Relaxed surfaces of SbAsP2In4 (C2)

Miller indices refer to the conventional cell with roughly a = 13.6 Å, b = 6.1 Å, c = 12.2 Å, beta = 116.7°. A slab's termination, or an adsorbate's site, needn't be the most stable one. Unless it was free, the lattice is the bulk crystal's, which may come from another functional.

A (210) slab (10 As, 40 In, 20 P and 10 Sb atoms), relaxed in r2SCAN+rVV10 with the first 16 atoms held:
80
Lattice="12.1778 0 0 -6.0798 17.2119 0 0 0 23.2369" pbc="T T F"
In 6.242 1.082 11.503
In 6.098 14.117 11.473
P 1.501 3.192 11.602
P 7.636 3.239 11.625
Sb 1.501 7.533 11.634
As 7.648 7.503 11.595
In 5.981 9.556 11.631
In -0.144 9.783 11.599
As 1.499 11.843 11.632
Sb 7.646 11.804 11.602
In 0.009 14.03 11.559
P -4.532 16.139 11.64
P 1.511 16.116 11.593
In 0.117 1.049 11.73
In -0.067 5.219 11.655
In 6.165 5.328 11.764
Sb 1.726 11.83 6.923
Sb -4.246 16.05 6.902
As 7.741 11.767 7.04
P 7.838 3.238 7.138
P 1.602 7.51 7.088
As 1.657 16.175 7.086
P 1.724 3.301 7.154
P 7.827 7.588 7.175
In 0.499 1.173 7.632
In 6.696 5.399 7.696
In 6.521 1.175 7.769
In 0.467 5.38 7.825
In 0.349 9.564 7.798
In 6.404 13.88 7.79
In 0.301 14.08 7.794
In 6.509 9.626 7.886
In 2.987 7.663 9.241
In -2.969 11.825 9.257
In 2.91 3.137 9.423
In 9 3.329 9.425
In 9.139 7.599 9.377
In 3.062 11.805 9.448
In 2.93 15.985 9.417
As 4.541 1.051 9.462
Sb 10.624 1.056 9.482
As -1.561 5.408 9.474
Sb 4.566 5.379 9.458
P -1.554 9.694 9.455
P 4.538 9.684 9.492
P 4.504 13.948 9.462
P -1.548 13.973 9.512
In -3.05 16.072 9.494
Sb 4.54 1.078 13.732
P -1.602 5.374 13.699
P -1.559 9.666 13.738
As 10.611 1.071 13.778
In 9.103 3.259 13.788
In 2.942 3.378 13.756
P 4.562 5.382 13.791
In 9.158 7.538 13.786
P 4.543 9.636 13.775
As -1.509 13.934 13.751
Sb 4.53 13.958 13.778
In -3.145 16.006 13.821
In 2.892 16.204 13.791
In 2.954 11.658 13.855
In 3.116 7.512 13.974
In -2.998 11.764 13.978
In 0.261 5.468 15.409
In 0.381 9.699 15.36
In 6.48 9.791 15.413
In 0.509 13.963 15.406
In 0.392 0.925 15.496
In 6.449 5.245 15.47
In 6.667 13.941 15.537
In 6.617 0.993 15.551
P 1.625 11.779 16.044
P -4.346 16.084 16.087
P 1.737 16.067 16.079
As 7.887 3.184 16.155
As 1.623 7.56 16.183
P 7.815 11.798 16.152
Sb 1.696 3.262 16.319
Sb 7.844 7.523 16.315

A (11-2) slab (6 As, 24 In, 12 P and 6 Sb atoms), relaxed in r2SCAN+rVV10 with the first 16 atoms held:
48
Lattice="7.4497 0 0 -2.5206 14.0527 0 0 0 25.3978" pbc="T T F"
In 5.662 2.522 11.478
P 0.644 1.766 11.643
Sb 5.578 5.305 11.604
P 3.056 8.781 11.598
In 0.627 9.619 11.564
As 0.58 12.266 11.64
In 2.94 6.226 11.664
In -1.861 13.259 11.765
In 4.349 9.741 13.603
Sb 4.331 1.737 13.796
In 1.712 2.72 13.758
P 1.813 5.279 13.762
As -0.635 8.821 13.75
P 4.343 12.298 13.782
In 1.87 13.002 13.816
In -0.572 6.183 13.92
Sb 0.838 2.002 6.905
P 5.622 5.358 7.122
As 3.201 8.838 7.107
P 0.787 12.34 7.139
In -1.438 13.376 7.629
In 5.803 2.935 7.805
In 3.422 6.346 7.819
In 0.931 9.923 7.854
In -0.649 6.218 9.232
In 4.31 9.468 9.438
In 1.682 13.217 9.379
P 4.29 1.736 9.451
In 1.857 2.591 9.505
As 1.784 5.246 9.508
P -0.648 8.77 9.468
Sb 4.3 12.264 9.493
As 0.573 1.722 15.911
In 3.085 5.961 15.913
Sb 3.035 8.759 15.871
P 0.542 12.284 15.907
In -1.904 13.123 15.925
P 5.569 5.266 15.958
In 0.427 9.731 16.028
In 5.587 2.696 16.153
In 2.154 13.429 17.506
In 2.231 2.733 17.642
In -0.42 6.485 17.626
In 4.714 9.988 17.683
P 4.465 1.773 18.268
P -0.541 8.925 18.261
As 4.478 12.506 18.28
Sb 2.014 5.376 18.492
